Relaxed structures from a DFT study of these cases:
- an O vacancy with 2 N in place of 2 O beside it near the interface of amorphous HfO2 on amorphous In2O3
- an O vacancy near the interface of amorphous HfO2 on amorphous In2O3

They can include metastable forms and reference structures, such as a clean host or a free molecule. Learned potentials proposed many of the starting structures, and made any amorphous part.

A periodic cell (Hf40In52N2O155, charge +3, net moment 1 μB), relaxed in r2SCAN:
249
Lattice="11 0 0 0 11 0 0 0 26.2338" pbc="T T T"
O 10.879 9.494 0.017
Hf 7.713 8.168 0.17
O 5.86 9.497 0.245
Hf 5.629 5.455 0.325
O 9.521 7.17 0.28
In 1.869 5.616 0.411
O 10.982 4.572 0.453
In 9.795 0.228 0.629
O 1.049 0.795 0.598
O 3.928 6.422 0.563
O 7.712 0.926 0.746
O 2.692 3.652 0.998
O 2.724 9.548 1.205
In 0.737 2.836 1.317
In 5.729 0.354 1.39
In 4.397 8.294 1.383
O 3.761 1.247 1.595
O 6.507 7.225 1.65
O 8.649 9.392 1.637
O 9.879 1.993 1.912
In 10.65 8.343 1.877
In 7.894 2.878 2.046
O 5.593 4.582 2.113
O 1.417 7.06 2.075
In 2.112 0.137 2.474
O 6.093 1.992 2.683
In 4.191 3.037 2.696
O 1.004 4.954 2.956
O 0.215 10.131 3.067
O 8.164 4.699 3.202
O 5.569 10.114 3.179
O 1.335 2.013 3.262
In 7.451 9.176 3.279
O 4.294 7.428 3.394
In 6.306 6.016 3.474
In 10.087 5.375 3.627
O 9.95 7.471 3.706
In 2.443 6.406 3.835
In 10.266 1.489 3.944
O 8.239 2.018 4.123
O 3.496 4.481 4.159
O 7.068 7.623 4.508
O 2.662 10.55 4.509
In 6.329 0.925 4.608
O 4.331 1.979 4.661
In 1.597 3.587 4.678
O 10.446 3.494 4.83
In 4.252 9.028 4.833
O 7.898 10.418 4.89
In 0.782 9.578 5.045
O 2.236 8.022 5.236
In 8.124 3.73 5.351
O 6.314 5.053 5.429
In 8.858 7.563 5.602
O 10.695 0.476 5.692
O 1.347 5.542 5.656
O 9.21 5.538 5.747
In 4.768 3.668 5.843
O 5.106 10.622 6.103
In 3.232 0.818 6.154
O 6.685 2.417 6.252
O 1.858 2.512 6.444
O 10.327 8.859 6.456
In 8.976 10.561 6.63
O 4.576 7.871 6.652
In 10.781 4.841 6.943
In 2.634 6.73 6.985
O 4.081 5.14 7.234
In 5.945 6.28 7.241
O 7.572 7.848 7.222
In 0.328 1.548 7.545
O 4.234 2.278 7.497
O 1.842 10.806 7.567
O 9.838 3.099 7.716
In 5.743 9.303 7.869
In 6.071 1.426 7.983
O 7.402 10.773 8.028
O 1.421 4.863 8.304
O 10.099 0.044 8.413
In 2.965 3.567 8.528
O 1.478 7.572 8.462
In 0.362 9.289 8.548
O 7.198 5.058 8.62
O 9.827 5.842 8.687
O 4.666 10.863 8.925
In 8.17 7.132 9.127
O 5.887 7.566 9.089
O 1.532 2.051 9.338
In 2.663 0.218 9.548
In 9.059 3.906 9.522
In 0.644 6.077 9.745
O 9.617 8.698 9.683
O 6.469 2.181 9.876
In 8.618 10.713 9.968
O 4.024 4.266 10.118
In 6.039 4.301 10.198
O 1.358 9.859 10.412
O 6.701 9.847 10.632
O 9.409 1.847 10.662
In 5.472 0.513 10.874
O 10.636 4.485 10.972
In 0.505 2.591 11.093
O 7.918 7.224 11.218
In 5.689 7.887 11.156
O 3.517 0.909 11.349
O 7.896 4.177 11.309
O 3.562 7.327 11.266
O 0.61 7.012 11.56
O 5.775 5.792 11.716
In 9.711 8.174 11.817
O 2.106 3.895 11.93
In 2.04 8.569 11.912
In 3.718 5.332 12
O 8.986 10.205 12.033
In 7.955 2.346 12.262
O 6.52 0.945 12.576
In 7.624 5.757 12.809
O 0.908 1.54 12.862
In 3.124 2.253 12.921
In 0.139 5.444 12.983
O 4.628 3.652 13.137
O 5.817 8.645 13.136
O 0.177 9.013 13.275
In 7.226 10.134 13.35
In 10.437 10.963 13.341
O 9.47 6.673 13.383
O 3.142 9.084 13.575
N 9.318 1.737 13.852
O 7.255 3.668 14.053
N 1.298 4.095 14.108
O 3.957 6.093 14.148
O 3.636 1.101 14.589
O 6.649 6.145 14.618
Hf 4.559 8.12 14.731
O 8.804 9.395 14.721
Hf 0.162 2.529 14.799
Hf 5.36 4.416 14.825
O 0.753 6.564 14.781
In 2.292 10.491 14.825
O 0.494 0.462 15.205
O 6.964 0.485 15.155
Hf 10.513 8.113 15.181
Hf 7.937 2.399 15.535
Hf 2.387 5.606 15.521
O 9.747 3.774 15.583
O 6.229 8.556 15.806
O 1.241 8.908 15.759
O 3.519 3.923 15.881
O 3.917 9.825 16.063
Hf 4.939 0.708 16.172
O 5.908 2.745 16.185
O 9.245 6.659 16.274
O 3.366 7.246 16.315
O 9.207 1.024 16.457
Hf 7.161 6.953 16.471
Hf 8.119 10.246 16.524
O 0.929 2.414 16.652
O 5.685 5.481 16.76
O 10.122 9.621 16.987
Hf 9.439 4.848 17.263
O 8.06 3.362 17.392
O 1.709 5.114 17.361
Hf 2.319 8.572 17.421
Hf 0.088 0.708 17.468
O 6.267 10.822 17.467
O 3.691 1.257 17.61
Hf 2.594 3.187 17.659
O 7.895 8.493 17.749
O 1.609 10.459 17.902
Hf 6.266 4.093 18.001
O 0.661 7.564 18.123
O 7.692 5.707 18.246
O 4.418 3.531 18.536
O 10.609 4.511 18.789
Hf 9.942 8.686 18.828
O 8.471 10.525 18.798
O 10.085 1.614 19.04
O 1.515 1.715 18.982
Hf 6.584 9.76 19.119
O 3.247 9.107 19.204
Hf 2.966 0.222 19.38
Hf 1.21 5.884 19.368
O 5.879 7.905 19.366
O 3.147 6.349 19.536
O 2.144 3.957 19.632
O 9.077 7.258 19.915
O 5 10.814 19.904
Hf 0.25 2.978 20.126
O 6.163 4.522 20.078
Hf 7.174 6.459 20.212
O 10.513 9.964 20.244
Hf 8.943 0.669 20.446
Hf 4.113 3.728 20.516
Hf 4.054 7.717 20.503
O 7.218 1.858 20.615
O 0.527 7.477 20.649
O 3.695 1.769 20.786
O 7.209 10.286 21.06
O 0.302 4.961 21.186
O 1.96 10.789 21.207
O 8.452 5.186 21.298
O 9.598 2.538 21.356
Hf 5.638 0.841 21.544
O 5.503 6.689 21.5
Hf 0.873 9.147 21.735
Hf 7.477 3.545 21.845
Hf 9.921 6.579 21.84
O 1.105 2.512 21.993
O 3.213 4.763 21.987
O 7.824 7.634 22.008
O 2.813 8.111 22.041
O 5.392 2.913 22.157
O 9.337 0.166 22.389
O 10.041 8.566 22.648
O 4.274 10.976 22.74
Hf 2.47 1.09 22.825
Hf 8.069 9.594 22.879
Hf 1.33 4.473 23.001
O 6.485 4.821 23.222
O 0.685 6.499 23.215
Hf 10.248 1.821 23.295
Hf 6.487 6.841 23.365
O 6.805 0.367 23.534
O 8.235 2.84 23.543
Hf 4.467 4.413 23.606
O 6.184 8.87 23.649
O 0.814 0.625 23.813
O 3.023 2.833 23.819
O 1.191 9.06 23.833
O 9.252 6.308 23.91
O 10.793 3.687 24.032
O 4.565 6.458 23.952
Hf 2.653 7.341 23.985
O 2.509 5.243 24.519
Hf 5.041 10.335 24.527
Hf 10.498 7.89 24.682
O 8.615 9.046 24.8
O 3.13 0.414 24.899
O 9.371 1.175 25.048
O 3.56 8.912 24.951
Hf 7.436 1.801 25.094
In 9.405 4.758 25.326
O 6.896 6.581 25.413
O 4.981 3.89 25.511
O 5.485 1.151 25.59
O 1.317 7.402 25.633
Hf 1.808 10.046 25.595
In 3.563 2.239 25.864
O 7.806 3.671 26.226

A periodic cell (Hf40In52N2O155, charge +3, net moment 1 μB), relaxed in r2SCAN:
249
Lattice="11 0 0 0 11 0 0 0 26.2338" pbc="T T T"
O 10.88 9.494 0.013
Hf 7.711 8.168 0.161
O 5.86 9.499 0.241
Hf 5.637 5.445 0.316
O 9.519 7.171 0.275
In 1.871 5.615 0.401
O 10.98 4.573 0.453
O 3.933 6.414 0.547
In 9.792 0.228 0.62
O 1.049 0.796 0.593
O 7.71 0.931 0.74
O 2.691 3.654 0.997
O 2.723 9.546 1.202
In 0.736 2.834 1.31
In 5.725 0.357 1.382
In 4.392 8.288 1.357
O 3.758 1.249 1.59
O 6.509 7.228 1.647
O 8.649 9.395 1.628
O 9.88 1.993 1.903
In 10.647 8.342 1.87
In 7.893 2.878 2.037
O 5.582 4.588 2.113
O 1.417 7.063 2.067
In 2.11 0.138 2.467
O 6.086 2 2.673
In 4.182 3.042 2.695
O 1.003 4.963 2.962
O 0.214 10.13 3.062
O 8.153 4.7 3.205
O 5.576 10.127 3.179
O 1.336 2.016 3.26
In 7.453 9.173 3.27
O 4.288 7.432 3.379
In 6.29 6.025 3.471
In 10.081 5.378 3.623
O 9.939 7.471 3.7
In 2.438 6.41 3.832
In 10.266 1.488 3.936
O 8.239 2.013 4.109
O 3.487 4.489 4.17
O 7.058 7.629 4.508
O 2.663 10.545 4.5
In 6.326 0.925 4.583
O 4.318 1.986 4.656
In 1.585 3.59 4.681
O 10.435 3.498 4.814
In 4.25 9.028 4.818
O 7.899 10.415 4.883
In 0.782 9.575 5.038
O 2.232 8.018 5.236
In 8.118 3.735 5.329
O 6.296 5.062 5.429
In 8.849 7.562 5.6
O 10.707 0.479 5.685
O 1.342 5.537 5.675
In 4.751 3.678 5.847
O 9.207 5.539 5.759
In 3.222 0.823 6.139
O 5.109 10.629 6.089
O 6.67 2.428 6.214
O 10.324 8.854 6.447
O 1.848 2.516 6.451
O 4.572 7.86 6.631
In 8.989 10.566 6.613
In 10.776 4.844 6.961
In 2.631 6.725 6.991
In 5.942 6.277 7.242
O 7.569 7.834 7.23
O 4.079 5.131 7.293
O 4.22 2.285 7.494
In 0.333 1.547 7.557
O 1.851 10.802 7.554
O 9.838 3.096 7.706
In 5.756 9.301 7.83
In 6.065 1.414 7.921
O 7.413 10.776 8.009
O 1.416 4.85 8.328
O 10.115 0.031 8.398
O 1.446 7.543 8.459
In 0.352 9.271 8.546
In 2.954 3.552 8.557
O 7.144 5.069 8.646
O 9.806 5.813 8.736
O 4.693 10.86 8.892
In 8.146 7.118 9.148
O 5.859 7.593 9.081
O 1.539 2.02 9.388
In 2.69 0.177 9.525
In 9.053 3.882 9.529
O 9.595 8.699 9.675
O 6.469 2.224 9.784
In 0.635 6.057 9.775
In 8.629 10.727 9.946
In 5.984 4.279 10.216
O 3.917 4.107 10.292
O 1.371 9.836 10.391
O 9.388 1.846 10.567
O 6.718 9.863 10.64
In 5.553 0.562 10.811
O 10.739 4.386 10.984
In 0.427 2.422 11.138
In 5.646 7.925 11.131
O 7.881 7.242 11.23
O 3.503 7.314 11.238
O 3.588 0.832 11.314
O 7.888 4.21 11.311
O 0.52 7.008 11.584
O 5.736 5.818 11.67
In 9.658 8.234 11.822
In 1.989 8.557 11.932
O 8.979 10.258 12.015
In 3.719 5.361 12.062
In 8.1 2.407 12.299
O 6.569 1.053 12.529
O 2.098 3.902 12.461
In 7.522 5.79 12.841
O 1.063 1.48 12.876
In 3.316 2.124 12.886
In 10.915 5.5 13.034
O 4.713 3.623 13.124
O 5.8 8.69 13.102
O 0.149 9.031 13.293
In 7.185 10.203 13.303
O 9.343 6.769 13.428
In 10.273 10.946 13.535
O 3.146 9.017 13.58
N 1.34 4.131 13.714
N 9.4 1.859 13.841
O 7.294 3.791 14.141
O 3.876 6.078 14.111
O 3.695 1.025 14.585
O 6.433 6.267 14.598
Hf 0.235 2.544 14.657
Hf 4.616 8.073 14.712
O 8.813 9.477 14.667
In 2.292 10.455 14.789
Hf 5.356 4.382 14.858
O 0.632 6.47 14.878
O 6.953 0.469 15.147
O 0.527 0.479 15.234
Hf 10.476 8.125 15.207
Hf 8.015 2.332 15.478
O 9.916 3.85 15.535
Hf 2.362 5.628 15.511
O 1.248 8.874 15.728
O 3.462 3.905 15.815
O 6.275 8.605 15.793
O 3.898 9.788 16.087
Hf 4.959 0.683 16.195
O 5.913 2.709 16.18
O 9.152 6.66 16.234
O 3.386 7.21 16.3
O 9.188 0.966 16.524
Hf 7.126 6.951 16.508
Hf 8.096 10.21 16.528
O 0.957 2.456 16.587
O 5.699 5.422 16.768
O 10.071 9.473 16.923
Hf 9.481 4.852 17.2
O 8.121 3.376 17.301
Hf 0.119 0.785 17.429
O 1.745 5.121 17.367
Hf 2.343 8.589 17.386
O 6.279 10.823 17.499
O 3.685 1.239 17.61
Hf 2.596 3.189 17.646
O 7.843 8.466 17.778
O 1.546 10.441 17.914
Hf 6.316 4.04 17.995
O 0.685 7.554 18.107
O 7.692 5.683 18.25
O 4.433 3.535 18.506
O 10.624 4.519 18.764
Hf 9.968 8.685 18.837
O 8.507 10.475 18.802
O 1.511 1.732 18.941
O 10.088 1.625 19.037
Hf 6.596 9.739 19.136
O 3.229 9.097 19.193
Hf 2.954 0.214 19.37
Hf 1.221 5.889 19.353
O 5.864 7.893 19.363
O 2.149 3.951 19.626
O 3.164 6.325 19.557
O 9.085 7.258 19.905
O 4.986 10.782 19.909
Hf 0.244 2.993 20.114
O 6.179 4.498 20.071
Hf 7.18 6.445 20.194
O 10.52 9.969 20.264
Hf 8.959 0.661 20.435
Hf 4.117 3.736 20.49
Hf 4.055 7.716 20.5
O 7.222 1.85 20.592
O 0.525 7.49 20.632
O 3.703 1.77 20.753
O 7.21 10.289 21.06
O 0.3 4.968 21.175
O 1.962 10.797 21.201
O 9.594 2.545 21.35
O 8.451 5.189 21.297
Hf 5.632 0.841 21.523
O 5.507 6.674 21.488
Hf 0.876 9.151 21.733
Hf 7.479 3.539 21.831
Hf 9.923 6.583 21.831
O 1.103 2.515 21.982
O 3.213 4.751 21.98
O 7.826 7.639 21.997
O 2.816 8.116 22.04
O 5.392 2.909 22.144
O 9.334 0.173 22.386
O 10.043 8.569 22.647
O 4.275 10.988 22.736
Hf 2.466 1.095 22.82
Hf 8.071 9.595 22.876
Hf 1.331 4.477 22.989
O 6.488 4.815 23.216
O 0.689 6.504 23.203
Hf 10.246 1.828 23.288
Hf 6.489 6.837 23.35
O 6.809 0.364 23.538
O 8.233 2.841 23.537
Hf 4.47 4.409 23.591
O 6.184 8.867 23.643
O 0.812 0.629 23.805
O 3.022 2.833 23.815
O 1.194 9.063 23.832
O 9.255 6.311 23.905
O 4.565 6.456 23.935
O 10.793 3.692 24.025
Hf 2.656 7.342 23.98
O 2.507 5.244 24.51
Hf 5.043 10.337 24.518
Hf 10.499 7.892 24.677
O 8.617 9.051 24.797
O 3.128 0.413 24.894
O 9.371 1.183 25.044
O 3.563 8.909 24.953
Hf 7.433 1.8 25.083
In 9.405 4.76 25.32
O 6.893 6.584 25.405
O 4.979 3.888 25.502
O 5.481 1.152 25.585
O 1.316 7.4 25.628
Hf 1.81 10.046 25.591
In 3.562 2.24 25.858
O 7.797 3.683 26.224

A periodic cell (Hf40In52N2O155, charge +4), relaxed in r2SCAN:
249
Lattice="11 0 0 0 11 0 0 0 26.2338" pbc="T T T"
O 7.617 3.744 0.005
O 10.844 9.501 -0.003
Hf 7.652 8.179 0.228
Hf 5.662 5.371 0.326
O 5.788 9.475 0.253
In 1.832 5.609 0.407
In 9.704 0.22 0.498
O 10.709 4.612 0.517
O 3.923 6.351 0.501
O 9.468 7.174 0.452
O 1.07 0.796 0.588
O 7.615 0.947 0.646
O 2.522 3.656 0.989
O 2.679 9.544 1.214
In 4.324 8.226 1.315
In 5.688 0.329 1.404
In 0.627 2.859 1.54
O 3.723 1.283 1.619
O 6.511 7.17 1.645
O 8.618 9.513 1.581
O 9.82 1.841 1.84
In 10.733 8.507 1.911
In 7.895 2.869 2.003
O 5.532 4.575 2.14
O 1.097 6.84 2.129
In 10.003 5.667 2.329
In 2.119 0.136 2.505
O 6.102 1.988 2.644
In 4.169 3.038 2.729
O 0.462 4.402 3.086
O 8.224 4.754 3.081
O 0.24 10.11 3.2
O 5.7 10.105 3.197
O 4.213 7.366 3.302
In 7.597 9.12 3.321
O 1.17 1.809 3.413
O 9.605 7.499 3.448
In 6.266 6.046 3.462
In 10.139 1.022 3.848
In 2.256 6.33 3.8
O 8.351 2.074 3.981
O 3.295 4.422 4.121
In 6.437 0.954 4.535
O 2.812 10.509 4.476
O 4.418 1.991 4.641
O 7.003 7.639 4.573
In 1.323 3.507 4.744
In 4.353 8.968 4.723
O 8.155 10.532 4.766
In 8.326 3.78 5.173
O 2.296 7.966 5.202
In 0.986 9.611 5.246
O 6.293 5.059 5.357
In 8.964 7.373 5.478
O 10.724 0.31 5.698
O 1.29 5.534 5.658
O 10.409 3.11 5.779
In 4.739 3.715 5.779
O 5.269 10.643 6.017
In 3.362 0.814 6.116
O 6.85 2.457 6.108
O 9.02 5.465 6.143
O 2.024 2.487 6.449
O 10.398 8.699 6.435
O 4.65 7.855 6.566
In 9.008 10.332 6.662
In 2.666 6.685 6.932
In 10.778 4.829 7.058
In 6.048 6.309 7.132
O 7.692 8.032 7.12
In 0.272 1.634 7.295
O 4.166 5.154 7.275
O 1.936 10.655 7.387
O 4.384 2.321 7.457
In 5.789 9.334 7.693
In 6.256 1.499 7.806
O 7.475 10.78 8.093
O 1.536 4.932 8.299
O 10.199 0.084 8.355
O 1.606 7.635 8.431
O 10.228 3.155 8.517
In 3.023 3.537 8.482
In 0.425 9.307 8.505
O 7.159 5.177 8.698
O 9.899 6.07 8.762
O 4.722 10.858 8.766
O 5.981 7.698 9.029
In 8.198 7.356 9.055
O 1.692 1.945 9.191
In 2.724 0.119 9.415
In 8.962 4.356 9.608
O 6.494 2.274 9.724
In 0.796 6.178 9.726
O 9.655 8.841 9.703
In 8.71 10.746 9.994
In 5.959 4.285 10.202
O 3.892 4.104 10.313
In 0.158 2.481 10.449
O 1.415 9.845 10.376
In 5.57 0.569 10.581
O 9.298 1.597 10.795
O 6.693 9.864 10.831
O 10.786 4.505 10.977
In 5.636 7.917 11.092
O 3.54 7.31 11.241
O 8.021 7.254 11.154
O 3.628 0.652 11.279
O 7.898 4.187 11.4
O 0.615 7.082 11.532
O 5.797 5.855 11.621
In 9.784 8.249 11.809
In 2.069 8.612 11.947
In 3.784 5.383 12.092
O 8.879 10.144 12.208
In 8.066 2.335 12.371
O 6.283 1.151 12.485
O 0.928 2.314 12.487
In 7.644 5.91 12.72
In 3.982 1.897 12.861
In 0.076 5.381 12.886
O 2.027 4.365 13.041
O 4.795 3.738 13.07
In 6.946 10.206 13.111
N 2.024 2.931 13.214
O 5.895 8.448 13.193
O 0.282 9.102 13.305
O 9.549 6.77 13.39
O 3.24 8.932 13.639
In 10.062 10.736 13.846
N 9.419 1.739 13.942
O 7.233 3.373 14.113
O 4.22 6.068 14.235
O 1.086 6.513 14.395
Hf 0.312 2.391 14.504
O 3.831 0.786 14.572
O 6.941 5.885 14.629
O 10.639 4.237 14.71
Hf 5.557 4.314 14.85
Hf 4.701 8.047 14.873
In 2.316 10.249 14.896
O 9.068 9.204 14.951
O 6.94 0.201 15.077
Hf 10.646 7.819 15.076
O 0.694 0.478 15.255
Hf 2.545 5.64 15.449
Hf 7.911 2.064 15.512
O 3.448 3.847 15.793
O 6.394 8.263 15.929
O 1.218 8.726 15.895
O 9.587 6.369 16.207
O 3.943 9.676 16.196
Hf 4.936 0.576 16.258
O 5.987 2.545 16.337
O 3.395 7.154 16.391
Hf 7.47 6.673 16.517
O 9.114 0.867 16.582
O 0.475 2.655 16.606
Hf 8.153 9.999 16.65
O 5.785 5.289 16.697
Hf 10.262 4.501 16.764
O 8.398 3.619 16.86
O 1.447 5.08 17.115
O 10.193 9.821 17.327
O 6.268 10.628 17.441
Hf 0.059 0.673 17.485
O 3.586 1.297 17.529
Hf 2.59 3.196 17.615
Hf 2.357 8.454 17.61
O 8.249 8.218 17.668
Hf 6.429 3.987 17.994
O 1.634 10.388 17.988
O 0.583 7.529 18.156
O 7.521 5.69 18.354
O 4.422 3.619 18.458
O 10.559 4.482 18.767
O 1.472 1.782 18.859
O 8.282 10.352 18.938
Hf 9.975 8.628 18.964
O 10.044 1.529 19.076
O 2.919 6.647 19.229
O 3.45 9.211 19.243
Hf 6.373 9.801 19.25
Hf 2.919 0.265 19.396
Hf 1.039 5.896 19.384
O 5.863 7.917 19.431
O 2.141 4.057 19.526
O 4.988 0.114 19.831
O 9.007 7.228 20.025
Hf 0.167 2.985 20.089
O 6.17 4.394 20.101
Hf 7.124 6.411 20.218
O 10.414 9.996 20.386
Hf 8.874 0.607 20.467
Hf 4.101 3.722 20.478
Hf 3.974 7.666 20.499
O 7.183 1.853 20.634
O 0.421 7.547 20.648
O 3.559 1.837 20.826
O 0.233 4.982 21.167
O 7.023 10.286 21.174
O 1.911 10.788 21.158
O 9.536 2.539 21.349
O 8.39 5.188 21.383
O 5.402 6.598 21.454
Hf 5.597 0.886 21.616
Hf 0.796 9.191 21.802
O 1.054 2.543 21.927
Hf 7.422 3.548 21.862
O 3.172 4.789 21.907
Hf 9.84 6.598 21.892
O 2.738 8.113 22.011
O 7.737 7.643 22.083
O 5.337 2.909 22.197
O 9.19 0.187 22.427
O 9.969 8.57 22.717
O 4.199 10.949 22.707
Hf 2.418 1.117 22.775
Hf 7.991 9.573 22.936
Hf 1.294 4.47 22.965
O 0.652 6.509 23.181
Hf 10.191 1.822 23.258
O 6.398 4.834 23.256
Hf 6.364 6.856 23.377
O 6.71 0.43 23.563
O 8.218 2.974 23.613
Hf 4.381 4.424 23.604
O 0.726 0.583 23.667
O 6.108 8.899 23.677
O 2.921 2.86 23.781
O 4.45 6.485 23.885
O 1.135 9.045 23.876
O 10.81 3.655 24.039
O 9.246 6.294 23.972
Hf 2.564 7.346 23.984
O 2.443 5.243 24.495
Hf 4.944 10.348 24.537
Hf 10.445 7.869 24.734
O 3.032 0.44 24.833
O 8.569 9.032 24.852
O 9.276 1.229 24.993
O 3.493 8.916 24.975
Hf 7.296 1.82 25.078
In 9.261 4.594 25.168
O 6.821 6.617 25.396
O 4.87 3.87 25.501
O 5.354 1.144 25.604
O 1.248 7.356 25.649
Hf 1.774 10.076 25.635
In 3.412 2.237 25.882

A periodic cell (Hf40In52N2O155, charge +4), relaxed in r2SCAN:
249
Lattice="11 0 0 0 11 0 0 0 26.2338" pbc="T T T"
O 7.715 3.771 0.021
Hf 7.656 8.153 0.216
Hf 5.756 5.383 0.334
O 9.5 7.177 0.258
O 5.764 9.43 0.301
In 1.853 5.67 0.432
O 10.963 4.615 0.469
O 4.003 6.336 0.45
In 9.753 0.26 0.645
O 0.988 0.873 0.575
O 7.661 0.951 0.749
O 2.67 3.69 0.996
O 2.702 9.726 1.075
In 4.104 8.231 1.227
In 5.664 0.321 1.408
In 0.715 2.917 1.415
O 3.725 1.288 1.604
O 6.666 7.01 1.602
O 8.643 9.396 1.63
In 10.756 8.29 1.828
O 9.849 2.023 1.934
O 1.605 7.22 1.972
In 7.856 2.87 2.065
O 5.585 4.545 2.141
In 2.068 0.164 2.45
O 6.059 1.978 2.683
In 4.169 3.052 2.713
O 0.979 4.764 3.005
O 0.204 10.111 3.039
O 1.302 1.955 3.316
O 8.165 4.67 3.255
O 4.318 7.434 3.275
In 7.505 9.213 3.301
O 5.627 10.174 3.269
In 6.27 6.03 3.468
In 10.109 5.33 3.634
In 2.381 6.372 3.696
O 10.037 7.434 3.707
In 10.248 1.467 3.967
O 8.219 1.963 4.117
O 3.485 4.505 4.193
O 7.091 7.63 4.485
O 2.686 10.499 4.477
In 6.33 0.92 4.578
O 4.306 1.988 4.679
In 1.572 3.57 4.698
In 4.275 9.003 4.738
O 10.391 3.447 4.928
In 0.793 9.505 4.976
O 7.918 10.386 4.962
O 2.258 7.956 5.163
In 8.124 3.719 5.316
O 6.274 5.07 5.435
In 8.889 7.539 5.566
O 10.747 0.422 5.69
O 1.31 5.496 5.731
O 9.187 5.524 5.826
In 4.731 3.68 5.86
In 3.221 0.797 6.102
O 5.142 10.654 6.125
O 6.655 2.452 6.206
O 1.869 2.481 6.457
O 10.379 8.806 6.457
O 4.601 7.853 6.58
In 9.051 10.519 6.645
In 2.633 6.722 6.904
In 10.754 4.757 6.977
In 5.947 6.27 7.214
O 7.608 7.805 7.216
O 4.055 5.129 7.339
In 0.366 1.504 7.527
O 4.219 2.263 7.543
O 1.912 10.732 7.542
O 9.776 2.98 7.673
In 5.814 9.269 7.741
In 6.068 1.353 7.839
O 7.471 10.749 8.067
O 1.282 4.633 8.441
O 1.444 7.418 8.444
O 10.191 10.993 8.425
In 0.433 9.21 8.516
In 2.971 3.552 8.582
O 7.082 5.041 8.644
O 9.759 5.644 8.875
O 4.794 10.808 8.905
In 8.19 7.081 9.128
O 5.922 7.621 9.078
In 8.787 3.72 9.347
O 1.584 1.937 9.376
In 2.769 0.126 9.473
O 9.652 8.668 9.649
O 6.575 2.291 9.676
In 0.627 5.973 9.814
In 8.702 10.67 9.936
In 5.941 4.278 10.241
O 3.862 4.128 10.394
O 1.437 9.816 10.372
O 9.388 1.853 10.554
In 5.662 0.615 10.723
O 6.788 9.877 10.812
In 0.396 2.342 11.022
In 5.704 7.965 11.121
O 7.966 7.301 11.211
O 3.589 7.381 11.242
O 3.694 0.794 11.251
O 7.97 4.224 11.286
O 0.099 4.376 11.327
O 0.583 7.07 11.557
O 5.829 5.845 11.654
In 9.777 8.269 11.8
In 2.056 8.596 11.948
O 9.079 10.269 12.027
In 3.836 5.505 12.117
In 8.18 2.434 12.325
O 6.613 1.101 12.479
In 7.673 5.869 12.732
O 1.266 1.697 12.812
In 3.46 2.042 12.821
O 2.272 4.156 12.996
O 4.704 3.655 13.078
In 10.977 5.542 13.06
O 5.897 8.573 13.167
In 7.177 10.18 13.159
O 9.459 6.901 13.449
O 0.285 9.109 13.377
O 3.227 9.014 13.596
In 10.192 10.845 13.726
N 9.486 1.812 13.891
O 7.279 3.514 14.048
N 1.925 4.086 14.221
O 4.128 6.129 14.224
O 3.654 1.041 14.594
Hf 0.373 2.422 14.556
O 6.833 5.991 14.598
O 0.962 6.602 14.587
O 10.476 4.243 14.713
O 8.899 9.395 14.71
Hf 5.521 4.354 14.806
Hf 4.707 8.159 14.833
In 2.335 10.357 14.859
O 6.893 0.325 15.076
Hf 10.594 8.081 15.24
O 0.646 0.497 15.338
Hf 7.927 2.148 15.443
Hf 2.522 5.788 15.581
O 3.462 3.917 15.778
O 6.438 8.41 15.839
O 1.329 8.816 15.883
O 4.074 9.827 16.008
Hf 4.934 0.689 16.195
O 5.983 2.659 16.24
O 9.49 6.485 16.24
O 3.474 7.321 16.444
O 9.083 0.892 16.54
Hf 7.391 6.744 16.496
Hf 8.043 10.059 16.541
O 0.463 2.685 16.62
O 5.737 5.347 16.663
O 8.38 3.66 16.84
Hf 10.197 4.599 16.764
O 10.12 9.613 16.99
O 1.436 5.092 17.155
O 6.249 10.771 17.45
Hf 10.997 0.68 17.454
O 3.582 1.308 17.543
Hf 2.545 3.194 17.655
O 8.024 8.331 17.714
Hf 2.272 8.463 17.668
Hf 6.4 4.042 17.961
O 1.508 10.39 18.036
O 0.502 7.52 18.082
O 7.486 5.74 18.314
O 4.396 3.658 18.423
O 1.453 1.8 18.836
O 10.521 4.504 18.752
O 8.387 10.423 18.834
Hf 9.873 8.669 18.877
O 10.03 1.58 19.043
O 2.863 6.71 19.183
O 3.374 9.246 19.223
Hf 6.463 9.817 19.193
Hf 2.912 0.284 19.401
Hf 1.006 5.908 19.378
O 5.831 7.974 19.414
O 2.123 4.07 19.522
O 4.992 0.024 19.862
O 8.988 7.273 19.968
Hf 0.152 3.007 20.097
O 6.161 4.415 20.053
Hf 7.104 6.439 20.201
O 10.418 10.001 20.286
Hf 8.893 0.645 20.467
Hf 4.116 3.733 20.471
Hf 3.963 7.701 20.461
O 7.186 1.872 20.602
O 0.413 7.538 20.598
O 3.57 1.839 20.769
O 0.218 4.98 21.143
O 7.123 10.322 21.101
O 1.877 10.838 21.165
O 9.542 2.549 21.343
O 8.389 5.204 21.316
O 5.377 6.611 21.399
Hf 5.62 0.883 21.6
Hf 0.782 9.194 21.729
Hf 7.421 3.564 21.846
O 1.046 2.554 21.937
O 3.169 4.796 21.873
Hf 9.829 6.605 21.869
O 7.719 7.655 22.036
O 2.727 8.157 21.956
O 5.333 2.92 22.148
O 9.26 0.194 22.417
O 9.955 8.591 22.644
O 4.2 10.996 22.708
Hf 2.417 1.154 22.793
Hf 7.998 9.605 22.917
Hf 1.281 4.493 22.97
O 0.671 6.537 23.109
O 6.394 4.866 23.18
Hf 10.171 1.863 23.31
Hf 6.347 6.887 23.34
O 6.727 0.422 23.542
O 8.165 2.868 23.552
Hf 4.38 4.465 23.584
O 6.084 8.925 23.619
O 0.76 0.674 23.8
O 2.936 2.902 23.766
O 4.432 6.529 23.82
O 1.116 9.114 23.797
O 9.264 6.326 23.917
Hf 2.542 7.38 23.939
O 10.738 3.735 24.003
O 2.456 5.274 24.47
Hf 4.953 10.361 24.528
Hf 10.428 7.941 24.686
O 3.082 0.514 24.838
O 8.537 9.067 24.814
O 3.459 8.962 24.922
O 9.303 1.226 25.061
Hf 7.36 1.839 25.113
O 6.832 6.629 25.328
O 4.978 3.878 25.444
In 9.394 4.822 25.371
Hf 1.711 10.188 25.527
O 5.431 1.13 25.622
O 1.232 7.383 25.567
In 3.525 2.292 25.868
O 10.835 9.535 26.224
